Computed properties of MgPt6Pd (Fm-3m)

The starting structure is a guess, made by putting other elements into another crystal's structure, and relaxing or resizing it with learned potentials.

Method
Structure relaxed by r2SCAN in our DFT code. Relaxed separately: the hybrid HSE06 (our DFT code) and PBEsol (our DFT code).

Computing times, on virtual CPUs of a shared AMD EPYC server
Method | k-points | One run
r2SCAN (our DFT code) | 8×8×8 | 42 s on 1 CPU
PBEsol (our DFT code) | 8×8×8 | 16 s on 1 CPU
rSCAN (VASP) | 8×8×8 | not given
HSE06 (our DFT code) | 7×7×7 | 70 s on 8 CPUs
One run is the wall time to compute the 8-atom cell from scratch, at fixed geometry with those k-points, plus any analysis of its bands, orbitals and charges, which differs between methods.

The resistivity is only the part that phonons cause in a perfect, ordered crystal, by the Boltzmann equation with harmonic phonons and no thermal expansion. In tests, half of 74 compounds measured 1.1 to 2 times r2SCAN's value, or 1.2 to 2.1 times PBEsol's, in part from their defects. A quarter measured more, carbides often several times as much, and a few about a third less than was computed. Spin-orbit coupling is left out, and can matter with Pt: in tests with Ta, W, Re, Ir and Pt, leaving it out put the resistivity 4 to 36% low. HSE06 tends to make a metal's bands too wide and its moments too large, so a GGA is often nearer to measurement.

Structure
data_MgPt6Pd
_symmetry_space_group_name_H-M 'Fm-3m'
_symmetry_Int_Tables_number 225
_cell_length_a 7.856
_cell_length_b 7.856
_cell_length_c 7.856
_cell_angle_alpha 90
_cell_angle_beta 90
_cell_angle_gamma 90
loop_
_atom_site_label
_atom_site_fract_x
_atom_site_fract_y
_atom_site_fract_z
Mg1 0 0 0
Pd1 0 0 0.5
Pt1 0 0.25 0.25

Stability
At 0 K, r2SCAN finds no imaginary vibration in a supercell of 64 atoms.

Properties
Method | Formation energy (eV/atom) | Volume per atom (Å³) | Resistivity from phonons at 300 K (mean over directions), in μΩ cm | Bulk modulus (GPa)
r2SCAN | −0.356 | 15.15 | 9.9 | n/a
HSE06 | −0.390 | 15.04 | n/a | 229
PBEsol | −0.326 | 14.90 | 9.5 | 242

It has no band gap in r2SCAN, and the states at the Fermi level are mainly Pt d. It has none in HSE06 either.